Relaxed crystal structures

Se2O5 (P21/c), relaxed in r2SCAN+D4:
{"group": "P2_1/c", "cell": {"a": 4.527, "b": 6.97, "c": 13.642, "beta": 92.34}, "sites": [["Se", "4e", 0.001, 0.2051, 0.1293], ["Se", "4e", 0.1473, 0.2463, 0.8611], ["O", "4e", 0.2074, 0.6088, 0.877], ["O", "4e", 0.2053, 0.1565, 0.039], ["O", "4e", 0.2043, 0.7553, 0.6409], ["O", "4e", 0.2313, 0.5182, 0.3449], ["O", "4e", 0.245, 0.2121, 0.2294]]}

Ta2O3(SeO3)2 (C2/m), relaxed in r2SCAN+D4:
{"group": "C2/m", "cell": {"a": 16.379, "b": 6.529, "c": 3.839, "beta": 90.6}, "sites": [["Ta", "4i", 0.1156, 0, 0.004], ["Se", "4i", 0.3283, 0, 0.7964], ["O", "2a", 0, 0, 0], ["O", "4i", 0.1281, 0, 0.5096], ["O", "4i", 0.2436, 0, 0.0426], ["O", "8j", 0.1191, 0.3067, 0.0041]]}

WO2(SeO3) (P21/m), relaxed in r2SCAN+D4:
{"group": "P2_1/m", "cell": {"a": 8.326, "b": 6.339, "c": 3.777, "beta": 101.75}, "sites": [["W", "2e", 0.208, 0.25, 0.8365], ["Se", "2e", 0.6577, 0.25, 0.8641], ["O", "2e", 1.0001, 0.25, 0.7516], ["O", "2e", 0.244, 0.25, 0.3698], ["O", "2e", 0.4844, 0.25, 0.0136], ["O", "4f", 0.2376, 0.5524, 0.8688]]}

WO2(SeO3) (P21/c), relaxed in r2SCAN+D4:
{"group": "P2_1/c", "cell": {"a": 8.392, "b": 6.285, "c": 7.475, "beta": 101.9}, "sites": [["W", "4e", 0.209, 0.233, 0.1704], ["Se", "4e", 0.345, 0.7143, 0.3164], ["O", "4e", 0.0028, 0.2287, 0.1261], ["O", "4e", 0.2396, 0.5639, 0.7186], ["O", "4e", 0.2412, 0.5412, 0.1523], ["O", "4e", 0.2451, 0.2119, 0.934], ["O", "4e", 0.4845, 0.2413, 0.2596]]}

TiO(SeO3) (C2/m), relaxed in r2SCAN+D4:
{"group": "C2/m", "cell": {"a": 13.66, "b": 6.441, "c": 3.765, "beta": 104.49}, "sites": [["Ti", "4i", 0.0906, 0, 0.332], ["Se", "4i", 0.3518, 0, 0.3986], ["O", "4i", 0.0625, 0, 0.8082], ["O", "4i", 0.2345, 0, 0.4887], ["O", "8j", 0.0929, 0.304, 0.3251]]}

TiO(SeO3) (C2/c), relaxed in r2SCAN+D4:
{"group": "C2/c", "cell": {"a": 13.483, "b": 6.395, "c": 7.471, "beta": 103.26}, "sites": [["Ti", "8f", 0.0921, 0.0173, 0.4132], ["Se", "8f", 0.1462, 0.4741, 0.05], ["O", "8f", 0.0633, 0.0251, 0.1513], ["O", "8f", 0.0811, 0.3217, 0.4369], ["O", "8f", 0.107, 0.2895, 0.886], ["O", "8f", 0.2354, 0.0322, 0.4871]]}

HfO(SeO3) (C2/c), relaxed in r2SCAN+D4:
{"group": "C2/c", "cell": {"a": 13.876, "b": 6.646, "c": 7.96, "beta": 100.02}, "sites": [["Hf", "8f", 0.0957, 0.0139, 0.4043], ["Se", "8f", 0.1361, 0.4803, 0.049], ["O", "8f", 0.0617, 0.0157, 0.1448], ["O", "8f", 0.0855, 0.3241, 0.4289], ["O", "8f", 0.1158, 0.2975, 0.8976], ["O", "8f", 0.2436, 0.0335, 0.4464]]}

HfO(SeO3) (Pnma), relaxed in r2SCAN+D4:
{"group": "Pnma", "cell": {"a": 3.989, "b": 6.714, "c": 13.122}, "sites": [["Hf", "4c", 0.6729, 0.25, 0.3504], ["Se", "4c", 0.6005, 0.25, 0.6321], ["O", "4c", 0.6606, 0.25, 0.5045], ["O", "4c", 0.1709, 0.25, 0.3142], ["O", "8d", 0.6764, 0.5595, 0.3545]]}

ZrO(SeO3) (Pnma), relaxed in r2SCAN+D4:
{"group": "Pnma", "cell": {"a": 4.006, "b": 6.757, "c": 13.193}, "sites": [["Zr", "4c", 0.6787, 0.25, 0.3512], ["Se", "4c", 0.5986, 0.25, 0.6327], ["O", "4c", 0.6628, 0.25, 0.5058], ["O", "4c", 0.1755, 0.25, 0.314], ["O", "8d", 0.6766, 0.5602, 0.3549]]}

ZrO(SeO3) (Pnma), relaxed in r2SCAN:
{"group": "Pnma", "cell": {"a": 4.022, "b": 6.77, "c": 13.284}, "sites": [["Zr", "4c", 0.6705, 0.25, 0.3503], ["Se", "4c", 0.6037, 0.25, 0.6309], ["O", "4c", 0.6553, 0.25, 0.5042], ["O", "4c", 0.1672, 0.25, 0.3136], ["O", "8d", 0.6684, 0.5601, 0.3544]]}

GeO(SeO3) (Pnma), relaxed in r2SCAN+D4:
{"group": "Pnma", "cell": {"a": 3.69, "b": 6.207, "c": 12.802}, "sites": [["Ge", "4c", 0.5173, 0.25, 0.3393], ["Se", "4c", 0.6687, 0.25, 0.5977], ["O", "4c", 0.4248, 0.25, 0.4814], ["O", "4c", 0.0199, 0.25, 0.3105], ["O", "8d", 0.5666, 0.5532, 0.3404]]}

ZrO(SeO3) (P21/m), relaxed in r2SCAN+D4:
{"group": "P2_1/m", "cell": {"a": 3.95, "b": 6.749, "c": 6.457, "beta": 91.65}, "sites": [["Zr", "2e", -0.0341, 0.25, 0.1278], ["Se", "2e", 0.1902, 0.25, 0.6725], ["O", "2e", 0.4728, 0.25, 0.0883], ["O", "2e", -0.0584, 0.25, 0.4568], ["O", "4f", 0.9956, 0.0704, 0.8163]]}

ZrO(SeO3) (P212121), relaxed in r2SCAN+D4:
{"group": "P2_12_12_1", "cell": {"a": 4.015, "b": 9.068, "c": 9.866}, "sites": [["Zr", "4a", 0.2331, 0.2863, 0.1279], ["Se", "4a", 0.0534, 0.9197, 0.0581], ["O", "4a", 0.7324, 0.2825, 0.0843], ["O", "4a", 0.1858, 0.0582, 0.1609], ["O", "4a", 0.7659, -0.004, 0.9527], ["O", "4a", 0.7874, 0.833, 0.1693]]}
